Relaxed point defects in BiIn2GaS6 (P21/m)

Each is one defect in a periodic cell, named by the atoms that it adds and removes. Nearby atoms may have rearranged, and its site needn't be the most stable one. Unless it was free, the lattice is the bulk crystal's, which may come from another functional.

One interstitial Ca atom (Bi6CaGa6In12S36, charge +2), relaxed in r2SCAN+rVV10:
61
Lattice="11.1858 0 -0.0145 0 11.3996 0 -5.5265 0 10.9693" pbc="T T T"
Ca 10.756 8.55 0.211
S 6.73 0.96 0.856
S 6.731 4.744 0.857
S 6.655 8.552 0.851
Ga 3.223 2.852 0.988
Ga 3.301 6.575 1.02
Ga 3.299 10.529 1.02
S 1.951 0.956 1.398
S 1.951 4.75 1.396
S 2.075 8.552 1.379
S 9.86 2.851 2.41
In 7.261 6.657 2.442
S 9.861 6.699 2.379
In 7.261 10.447 2.44
S 9.863 10.398 2.379
In 7.259 2.851 2.468
S 4.572 2.85 2.903
S 4.585 6.648 2.944
S 4.586 10.455 2.943
In 3.057 0.962 3.894
In 3.057 4.737 3.893
In 3.113 8.552 3.958
S 7.443 0.917 4.335
Bi -1.068 0.987 4.28
Bi -1.065 4.71 4.283
S 7.444 4.784 4.338
Bi -1.12 8.548 4.343
S 7.4 8.552 4.324
S 1.446 6.659 4.665
S 1.444 10.439 4.666
S 1.448 2.849 4.751
S 4.212 0.938 6.229
S 4.212 4.765 6.23
S 4.183 8.552 6.291
S -1.719 2.852 6.55
S -1.785 6.668 6.632
S -1.784 10.429 6.63
Bi 6.777 2.847 6.662
Bi 6.731 6.616 6.674
Bi 6.732 10.491 6.674
In 2.554 6.639 6.987
In 2.555 10.463 6.986
In 2.635 2.849 7.073
S 1.006 8.55 7.931
S 1.116 0.942 8.054
S 1.118 4.756 8.054
In -1.588 0.943 8.497
S -4.177 0.967 8.537
S -4.173 4.733 8.529
In -1.585 4.755 8.498
In -1.667 8.549 8.545
S -4.246 8.553 8.598
S 3.756 2.848 9.557
S 3.63 6.712 9.596
S 3.635 10.387 9.595
Ga 2.194 8.552 9.861
Ga 2.447 0.987 9.972
Ga 2.448 4.712 9.973
S -1.06 2.849 10.085
S -1.037 6.644 10.101
S -1.039 10.453 10.101

One interstitial Ca atom (Bi6CaGa6In12S36), relaxed in r2SCAN+rVV10:
61
Lattice="11.1858 0 -0.0145 0 11.3996 0 -5.5265 0 10.9693" pbc="T T T"
Ca 10.727 8.513 0.269
S 6.729 0.924 0.926
S 6.585 4.683 0.852
S 6.622 8.577 0.86
Ga 3.266 2.841 1.088
Ga 3.306 6.575 1.108
Ga 3.304 10.528 1.115
S 1.968 0.963 1.481
S 1.982 4.73 1.478
S 2.069 8.548 1.45
S 9.752 6.195 1.592
S 9.868 2.691 2.321
In 7.327 6.628 2.347
S 9.915 10.215 2.449
In 7.369 2.869 2.484
In 7.376 10.413 2.487
S 4.638 2.838 2.981
S 4.619 6.652 2.996
S 4.64 10.463 2.997
In 3.091 0.971 3.99
In 3.122 4.716 3.972
Bi -0.984 5.316 3.988
In 3.174 8.582 4.01
Bi -1.044 1.023 4.216
S 7.538 4.852 4.325
S 7.42 8.462 4.312
S 7.47 0.901 4.389
Bi -1.124 8.351 4.599
S 1.552 6.673 4.714
S 1.505 10.45 4.704
S 1.504 2.845 4.804
S 4.243 0.939 6.315
S 4.238 4.77 6.313
S 4.206 8.562 6.347
S -1.697 2.847 6.642
Bi 6.837 2.884 6.666
Bi 6.736 6.63 6.695
Bi 6.718 10.525 6.747
S -1.801 6.751 6.831
S -1.837 10.495 6.794
In 2.549 10.479 7.031
In 2.633 2.844 7.13
In 2.573 6.659 7.063
S 0.969 8.586 7.945
S 1.115 0.95 8.115
S 1.099 4.76 8.091
In -1.676 0.982 8.532
S -4.281 1.024 8.588
S -4.175 4.744 8.572
In -1.579 4.735 8.551
S -4.335 8.563 8.684
In -1.758 8.595 8.66
S 3.561 6.735 9.537
S 3.721 2.872 9.62
S 3.623 10.398 9.641
Ga 2.153 8.589 9.87
Ga 2.427 0.993 10.034
Ga 2.407 4.731 10.04
S -1.082 2.825 10.153
S -1.075 6.652 10.174
S -1.086 10.492 10.177
